Relaxed structures from a DFT study of HfCp(NMe2)3 adsorbed on bare θ-TaN(0001), ending in Ta

They can include metastable forms and reference structures, such as a clean host or a free molecule. Learned potentials proposed many of the starting structures, and made any amorphous part.

A slab (C11H23HfN39Ta48), relaxed in r2SCAN+rVV10 with the first 36 atoms held:
122
Lattice="10.1499 0 0 -5.0749 8.79 0 0 0 33" pbc="T T F"
Ta 0 0 5
Ta 5.075 0 5
Ta 2.537 1.465 5
Ta 7.612 1.465 5
Ta 0 2.93 5
Ta 5.075 2.93 5
Ta -2.537 4.395 5
Ta 2.537 4.395 5
Ta 0 5.86 5
Ta 5.075 5.86 5
Ta -2.537 7.325 5
Ta 2.537 7.325 5
N 3.383 0 6.44
N 8.458 0 6.44
N 0.846 1.465 6.44
N 5.921 1.465 6.44
N -1.692 2.93 6.44
N 3.383 2.93 6.44
N 0.846 4.395 6.44
N 5.921 4.395 6.44
N -1.692 5.86 6.44
N 3.383 5.86 6.44
N -4.229 7.325 6.44
N 0.846 7.325 6.44
Ta 0 0 7.88
Ta 5.075 0 7.88
Ta 2.537 1.465 7.88
Ta 7.612 1.465 7.88
Ta 0 2.93 7.88
Ta 5.075 2.93 7.88
Ta -2.537 4.395 7.88
Ta 2.537 4.395 7.88
Ta 0 5.86 7.88
Ta 5.075 5.86 7.88
Ta -2.537 7.325 7.88
Ta 2.537 7.325 7.88
N 0.843 1.461 9.322
N 5.921 1.465 9.317
N 3.381 2.93 9.318
N 8.457 2.929 9.318
N 0.846 4.394 9.318
N 5.918 4.398 9.322
N -1.692 5.861 9.318
N 3.385 5.862 9.327
N 0.849 7.324 9.322
N 5.916 7.324 9.326
N -1.692 8.788 9.318
N 3.385 8.785 9.326
Ta 2.533 1.46 10.761
Ta 7.615 1.46 10.763
Ta -0.002 2.925 10.76
Ta 5.072 2.934 10.761
Ta 2.54 4.4 10.766
Ta 7.609 4.399 10.76
Ta 0.005 5.86 10.761
Ta 5.072 5.862 10.788
Ta -2.544 7.325 10.764
Ta 2.541 7.324 10.787
Ta 0.005 8.789 10.76
Ta 5.073 8.785 10.785
N 0.846 1.465 12.188
N 5.92 1.474 12.16
N 3.374 2.923 12.163
N 8.449 2.934 12.161
N 0.844 4.384 12.163
N 5.923 4.39 12.191
N -1.684 5.864 12.161
N 3.385 5.861 12.214
N 0.842 7.325 12.189
N 5.915 7.322 12.213
N -1.683 8.785 12.161
N 3.384 8.784 12.211
Ta 5.055 0.017 13.633
Ta 2.557 1.476 13.639
Ta 7.582 1.511 13.614
Ta 5.079 2.904 13.638
Ta -0.002 2.95 13.638
Ta 2.505 4.338 13.617
Ta -2.515 4.383 13.633
Ta -0.026 5.85 13.64
Ta -2.478 7.321 13.616
Ta 5.083 5.849 13.745
Ta 2.531 7.33 13.736
Ta 5.071 8.787 13.727
H 2.175 1.369 15.827
H 0.258 6.126 15.825
H 0.157 2.542 15.887
H 5.163 3.31 15.883
H 0.261 8.457 15.947
N 0.269 0.413 15.961
H 7.205 4.494 15.951
N 5.294 5.436 16.009
N 2.043 7.288 15.979
H 1.775 5.174 16.088
H -2.848 8.369 16.089
H 8.747 1.708 16.209
H 3.603 4.145 16.2
C 1.677 0.49 16.326
H 6.832 0.587 16.284
C 1.266 6.106 16.328
H -2.904 6.243 16.315
C -0.332 1.671 16.399
C 4.672 4.175 16.402
Hf 4.223 7.336 16.392
C 6.677 5.329 16.474
C 1.257 8.426 16.457
H 1.831 0.712 17.393
H 0.986 6.078 17.392
H -0.156 1.868 17.467
H 4.839 3.95 17.466
H 6.721 5.054 17.539
H 1.015 8.335 17.527
H 8.018 0.55 18.661
C 3.054 7.113 18.747
C 3.539 8.439 18.68
C 4.945 8.375 18.738
H 0.537 0.428 18.779
C 4.152 6.24 18.789
H 2.019 6.823 18.799
C 5.333 7.027 18.776
H 4.097 5.168 18.881
H -3.803 6.668 18.852

A slab (C11H23HfN39Ta48), relaxed in r2SCAN+rVV10 with the first 36 atoms held:
122
Lattice="10.1499 0 0 -5.0749 8.79 0 0 0 33" pbc="T T F"
Ta 0 0 5
Ta 5.075 0 5
Ta 2.537 1.465 5
Ta 7.612 1.465 5
Ta 0 2.93 5
Ta 5.075 2.93 5
Ta -2.537 4.395 5
Ta 2.537 4.395 5
Ta 0 5.86 5
Ta 5.075 5.86 5
Ta -2.537 7.325 5
Ta 2.537 7.325 5
N 3.383 0 6.44
N 8.458 0 6.44
N 0.846 1.465 6.44
N 5.921 1.465 6.44
N -1.692 2.93 6.44
N 3.383 2.93 6.44
N 0.846 4.395 6.44
N 5.921 4.395 6.44
N -1.692 5.86 6.44
N 3.383 5.86 6.44
N -4.229 7.325 6.44
N 0.846 7.325 6.44
Ta 0 0 7.88
Ta 5.075 0 7.88
Ta 2.537 1.465 7.88
Ta 7.612 1.465 7.88
Ta 0 2.93 7.88
Ta 5.075 2.93 7.88
Ta -2.537 4.395 7.88
Ta 2.537 4.395 7.88
Ta 0 5.86 7.88
Ta 5.075 5.86 7.88
Ta -2.537 7.325 7.88
Ta 2.537 7.325 7.88
N 0.845 1.465 9.323
N 5.921 1.463 9.322
N -1.692 2.931 9.324
N 3.382 2.93 9.323
N 0.845 4.394 9.325
N 5.923 4.395 9.322
N -1.692 5.859 9.325
N 3.383 5.858 9.324
N -4.228 7.325 9.323
N 0.844 7.322 9.322
N -1.694 8.789 9.325
N 3.381 8.789 9.322
Ta 10.144 0.004 10.765
Ta 2.537 1.47 10.77
Ta 7.612 1.464 10.768
Ta -0.001 2.929 10.766
Ta 5.081 2.928 10.763
Ta -2.537 4.394 10.77
Ta 2.537 4.394 10.77
Ta -0.003 5.857 10.772
Ta 5.079 5.862 10.765
Ta -2.537 7.324 10.771
Ta 2.534 7.322 10.765
Ta -0.002 8.786 10.765
N 3.376 0.004 12.182
N 0.853 1.454 12.185
N 5.924 1.458 12.18
N 3.396 2.934 12.184
N 8.448 2.928 12.189
N 0.852 4.398 12.194
N 5.916 4.397 12.189
N -1.699 5.854 12.203
N 3.387 5.853 12.178
N -4.234 7.335 12.179
N 0.847 7.33 12.185
N 3.374 8.785 12.184
Ta 5.085 0.016 13.64
Ta 5.045 2.935 13.626
Ta 0.009 5.859 13.648
Ta 5.035 5.862 13.642
Ta 2.531 7.336 13.639
Ta 5.095 8.745 13.64
Ta 2.564 1.429 13.663
Ta 7.597 1.45 13.652
Ta 0.028 2.896 13.671
Ta 2.576 4.404 13.652
Ta 7.587 4.384 13.695
Ta -2.556 7.366 13.651
C -1.671 2.933 15.378
C 0.128 4.487 15.532
H 6.803 4.493 15.553
C -1.218 5.28 15.563
H 7.996 1.997 15.765
C -0.202 3.033 15.761
C -2.273 4.25 15.925
H 0.959 4.847 16.143
H -1.27 6.208 16.139
H 0.134 2.554 16.674
H 5.417 6.985 16.762
H 5.009 5.291 17
H 6.048 0.876 17.072
H 3.967 2.219 17.183
C 5.286 6.214 17.535
H 7.477 1.429 17.948
C 6.378 1.385 17.989
C 4.356 2.671 18.107
N 5.804 2.719 18.094
Hf 7.202 4.166 18.08
H 3.937 3.675 18.195
H 4.422 6.492 18.157
H -2.996 8.026 18.166
N 6.498 6.03 18.322
H -0.638 5.638 18.438
H 0.648 4.441 18.596
H 6.112 0.758 18.852
C -3.202 7.261 18.929
H 3.989 2.075 18.956
N -1.282 3.753 19.141
C -0.282 4.804 19.058
H 0.08 2.16 19.411
H -2.29 7.096 19.507
H -3.96 7.671 19.61
C -0.804 2.612 19.887
H 8.572 1.846 19.961
H -0.033 5.213 20.047
H -0.514 2.894 20.909

A slab (C11H23HfN39Ta48), relaxed in r2SCAN+rVV10 with the first 36 atoms held:
122
Lattice="10.1499 0 0 -5.0749 8.79 0 0 0 33" pbc="T T F"
Ta 0 0 5
Ta 5.075 0 5
Ta 2.537 1.465 5
Ta 7.612 1.465 5
Ta 0 2.93 5
Ta 5.075 2.93 5
Ta -2.537 4.395 5
Ta 2.537 4.395 5
Ta 0 5.86 5
Ta 5.075 5.86 5
Ta -2.537 7.325 5
Ta 2.537 7.325 5
N 3.383 0 6.44
N 8.458 0 6.44
N 0.846 1.465 6.44
N 5.921 1.465 6.44
N -1.692 2.93 6.44
N 3.383 2.93 6.44
N 0.846 4.395 6.44
N 5.921 4.395 6.44
N -1.692 5.86 6.44
N 3.383 5.86 6.44
N -4.229 7.325 6.44
N 0.846 7.325 6.44
Ta 0 0 7.88
Ta 5.075 0 7.88
Ta 2.537 1.465 7.88
Ta 7.612 1.465 7.88
Ta 0 2.93 7.88
Ta 5.075 2.93 7.88
Ta -2.537 4.395 7.88
Ta 2.537 4.395 7.88
Ta 0 5.86 7.88
Ta 5.075 5.86 7.88
Ta -2.537 7.325 7.88
Ta 2.537 7.325 7.88
N 0.843 1.462 9.318
N 5.921 1.463 9.312
N -1.694 2.934 9.32
N 3.383 2.928 9.312
N 0.842 4.399 9.32
N 5.925 4.399 9.325
N -1.693 5.859 9.333
N 3.387 5.862 9.317
N 0.843 7.319 9.323
N 5.921 7.321 9.326
N -1.695 8.783 9.319
N 3.385 8.789 9.319
Ta 5.079 2.93 10.749
Ta 2.535 1.458 10.752
Ta 7.613 1.47 10.759
Ta -0.001 2.936 10.761
Ta -2.536 4.398 10.791
Ta 2.538 4.398 10.752
Ta -0.006 5.86 10.791
Ta 5.078 5.862 10.779
Ta -2.542 7.317 10.789
Ta 2.537 7.323 10.764
Ta -0.003 8.784 10.757
Ta 5.076 8.785 10.771
N 3.38 2.923 12.143
N 3.379 0.001 12.163
N 0.843 1.473 12.171
N 5.923 1.457 12.156
N -1.683 2.929 12.182
N 0.851 4.401 12.177
N 5.923 4.402 12.204
N 3.379 5.862 12.175
N 0.84 7.32 12.185
N 5.904 7.321 12.21
N 3.386 8.786 12.17
N -1.695 5.856 12.252
Ta 7.632 1.422 13.614
Ta 2.547 1.517 13.616
Ta 0.015 2.928 13.618
Ta 5.065 2.872 13.606
Ta 2.538 4.392 13.585
Ta 2.546 7.311 13.633
Ta 0.004 8.78 13.606
Ta 10.122 0.045 13.677
Ta 7.629 4.361 13.731
Ta 5.073 5.839 13.719
Ta -2.552 7.433 13.713
Ta 0.001 5.875 13.785
C 5.877 4.113 15.315
H 5.206 3.171 15.56
H 0.579 0.591 15.67
H 4.261 5.644 15.774
H 2.803 1.359 15.873
C 5.31 5.33 15.986
N -2.847 8.063 15.976
H 7.672 2.971 16.063
H -0.159 3.539 16.063
C 7.177 3.939 16.094
N 0.222 5.633 16.09
H 2.194 6.415 16.083
H 4.136 0.209 16.179
H 1.554 3.973 16.246
H 5.216 7.663 16.166
C -4.22 8.467 16.287
C 3.077 0.397 16.377
Hf -1.874 6.162 16.394
C 0.531 4.264 16.527
C 1.244 6.532 16.646
H 0.94 7.574 16.568
H 0.755 0.088 17.302
C 5.857 5.428 17.283
H 2.964 0.618 17.449
C 6.942 4.539 17.4
H 0.438 4.135 17.616
H 1.463 6.304 17.695
H 5.481 6.067 18.07
H 7.444 4.264 18.319
N -1.453 6.741 18.396
H -3.198 7.928 18.537
H 0.184 5.491 18.88
C -2.459 7.442 19.169
C -0.587 6.09 19.354
H -3.005 6.756 19.843
H -2.008 8.214 19.812
H -1.158 5.42 20.024
H -0.083 6.821 20.006

A slab (C11H23HfN39Ta48), relaxed in rev-vdW-DF2 with the first 36 atoms held:
122
Lattice="10.1844 0 0 -5.0922 8.8199 0 0 0 33.1122" pbc="T T F"
Ta 0 0 5.017
Ta 5.092 0 5.017
Ta 2.546 1.47 5.017
Ta 7.638 1.47 5.017
Ta 0 2.94 5.017
Ta 5.092 2.94 5.017
Ta -2.546 4.41 5.017
Ta 2.546 4.41 5.017
Ta 0 5.88 5.017
Ta 5.092 5.88 5.017
Ta -2.546 7.35 5.017
Ta 2.546 7.35 5.017
N 3.394 0 6.462
N 8.487 0 6.462
N 0.849 1.47 6.462
N 5.941 1.47 6.462
N -1.698 2.94 6.462
N 3.395 2.94 6.462
N 0.849 4.41 6.462
N 5.941 4.41 6.462
N -1.698 5.88 6.462
N 3.394 5.88 6.462
N -4.243 7.35 6.462
N 0.849 7.35 6.462
Ta 0 0 7.907
Ta 5.092 0 7.907
Ta 2.546 1.47 7.907
Ta 7.638 1.47 7.907
Ta 0 2.94 7.907
Ta 5.092 2.94 7.907
Ta -2.546 4.41 7.907
Ta 2.546 4.41 7.907
Ta 0 5.88 7.907
Ta 5.092 5.88 7.907
Ta -2.546 7.35 7.907
Ta 2.546 7.35 7.907
N 5.941 1.47 9.35
N 0.846 1.466 9.354
N 3.393 2.94 9.35
N 8.485 2.939 9.35
N 0.849 4.409 9.35
N 5.938 4.413 9.354
N -1.698 5.881 9.35
N 3.397 5.883 9.359
N 0.853 7.349 9.353
N 5.936 7.349 9.359
N -1.698 8.818 9.35
N 3.397 8.815 9.358
Ta 2.542 1.465 10.796
Ta 7.641 1.464 10.801
Ta -0.002 2.935 10.796
Ta 5.089 2.945 10.796
Ta 2.549 4.415 10.802
Ta 7.634 4.414 10.797
Ta 0.006 5.88 10.796
Ta 5.09 5.883 10.825
Ta -2.553 7.35 10.802
Ta 2.55 7.349 10.822
Ta 0.005 8.819 10.796
Ta 5.09 8.815 10.823
N 0.849 1.471 12.229
N 5.94 1.479 12.199
N 3.385 2.933 12.201
N 8.477 2.944 12.2
N 0.847 4.399 12.201
N 5.942 4.406 12.231
N -1.688 5.883 12.2
N 0.846 7.35 12.228
N -1.688 8.815 12.201
N 3.398 5.882 12.256
N 5.933 7.348 12.257
N 3.399 8.813 12.254
Ta 5.07 0.012 13.676
Ta 2.562 1.488 13.678
Ta 7.612 1.516 13.658
Ta 5.098 2.912 13.674
Ta 0.003 2.961 13.674
Ta -2.526 4.391 13.677
Ta 2.517 4.356 13.66
Ta -0.027 5.872 13.678
Ta -2.486 7.347 13.658
Ta 10.181 0.003 13.783
Ta 5.095 5.868 13.789
Ta 2.544 7.352 13.774
H 2.184 1.343 15.889
H 7.267 4.516 15.925
H 0.234 6.165 15.872
H 0.247 8.519 15.925
N 0.273 0.384 16.043
H 0.159 2.521 16.011
H 5.219 3.327 15.99
N 2.031 7.332 16.014
N 5.348 5.465 16.06
H -2.848 8.363 16.139
H 6.862 0.622 16.248
H 1.762 5.211 16.15
H 8.786 1.688 16.348
H 3.663 4.167 16.332
H -2.866 6.294 16.258
C 1.69 0.457 16.394
C 1.248 6.154 16.383
C 1.252 8.495 16.445
C -0.317 1.639 16.526
C 4.745 4.207 16.514
C 6.755 5.374 16.457
Hf 4.219 7.341 16.455
H 1.856 0.674 17.47
H 6.869 5.105 17.527
H 0.967 6.139 17.457
H 0.982 8.451 17.52
H -0.115 1.798 17.606
H 4.945 4.025 17.59
H 8.295 0.658 18.762
C 3.854 6.2 18.825
H 1.851 7.161 18.841
C 2.929 7.263 18.801
C 5.024 8.169 18.83
C 3.641 8.483 18.765
H 0.745 0.063 18.902
H 3.603 5.144 18.883
C 5.159 6.767 18.857
H 6.094 6.223 18.953

A slab (C11H23HfN39Ta48), relaxed in vdW-DF2 with the first 36 atoms held:
122
Lattice="10.427 0 0 -5.2135 9.03 0 0 0 33.9009" pbc="T T F"
Ta 0 0 5.136
Ta 5.214 0 5.136
Ta 2.606 1.505 5.136
Ta 7.82 1.505 5.136
Ta 0 3.01 5.136
Ta 5.214 3.01 5.136
Ta -2.606 4.515 5.136
Ta 2.606 4.515 5.136
Ta 0 6.02 5.136
Ta 5.213 6.02 5.136
Ta -2.606 7.525 5.136
Ta 2.606 7.525 5.136
N 3.475 0 6.616
N 8.689 0 6.616
N 0.869 1.505 6.616
N 6.083 1.505 6.616
N -1.738 3.01 6.616
N 3.475 3.01 6.616
N 0.869 4.515 6.616
N 6.083 4.515 6.616
N -1.738 6.02 6.616
N 3.475 6.02 6.616
N -4.345 7.525 6.616
N 0.869 7.525 6.616
Ta 0 0 8.095
Ta 5.214 0 8.095
Ta 2.606 1.505 8.095
Ta 7.82 1.505 8.095
Ta 0 3.01 8.095
Ta 5.214 3.01 8.095
Ta -2.606 4.515 8.095
Ta 2.606 4.515 8.095
Ta 0 6.02 8.095
Ta 5.213 6.02 8.095
Ta -2.606 7.525 8.095
Ta 2.606 7.525 8.095
N 0.866 1.499 9.576
N 6.084 1.504 9.569
N 3.474 3.011 9.57
N 8.688 3.007 9.57
N 0.87 4.515 9.57
N 6.079 4.519 9.576
N -1.739 6.021 9.569
N 3.478 6.025 9.585
N 0.874 7.524 9.576
N 6.075 7.524 9.585
N -1.74 9.028 9.57
N 3.479 9.023 9.584
Ta -0.002 3.004 11.05
Ta 0.006 9.029 11.05
Ta 2.602 1.5 11.05
Ta 7.824 1.498 11.058
Ta 5.211 3.016 11.05
Ta 2.61 4.522 11.059
Ta 7.816 4.52 11.05
Ta 0.007 6.021 11.05
Ta 5.21 6.026 11.096
Ta -2.616 7.525 11.059
Ta 2.613 7.524 11.095
Ta 5.21 9.023 11.095
N 0.87 1.507 12.511
N 6.082 1.514 12.473
N 3.466 3.003 12.474
N 8.679 3.014 12.474
N 0.867 4.503 12.474
N 6.084 4.51 12.514
N -1.729 6.024 12.473
N 0.864 7.525 12.512
N -1.729 9.025 12.473
N 3.48 6.026 12.554
N 6.071 7.524 12.554
N 3.481 9.02 12.553
Ta 5.176 0.006 13.989
Ta 2.63 1.536 13.991
Ta 7.791 1.549 13.987
Ta 0.012 3.044 13.989
Ta 5.23 2.974 13.99
Ta -2.586 4.484 13.99
Ta 2.58 4.464 13.985
Ta -0.044 6.015 13.992
Ta -2.55 7.519 13.985
Ta 0.003 0.012 14.163
Ta 5.224 6.004 14.174
Ta 2.593 7.53 14.164
H 2.207 1.281 16.439
H 0.381 6.258 16.434
N 0.254 0.39 16.529
H 0.084 2.53 16.527
H 5.25 3.491 16.527
H 7.39 4.732 16.522
N 2.13 7.503 16.528
H 0.365 8.726 16.518
N 5.441 5.629 16.566
H 1.896 5.377 16.723
H -3 8.559 16.723
H 7.08 0.583 16.827
H 8.989 1.678 16.829
H 3.734 4.349 16.847
H -3.027 6.471 16.853
C 1.683 0.45 16.952
C -0.369 1.654 17.026
C 4.805 4.364 17.04
C 6.855 5.549 17.039
C 1.361 6.297 16.95
Hf 4.332 7.533 16.953
C 1.348 8.677 17.021
H 1.787 0.656 18.024
H 1.128 6.311 18.021
H -0.202 1.788 18.102
H 4.979 4.212 18.112
H 6.901 5.316 18.11
H 1.142 8.601 18.096
H 8.374 0.583 19.401
C 3.685 8.67 19.402
H 0.611 0.248 19.526
C 4.122 6.413 19.49
C 5.37 7.107 19.493
H 2.038 7.176 19.52
C 3.092 7.381 19.459
C 5.093 8.492 19.461
H 3.979 5.349 19.581
H 6.348 6.665 19.59
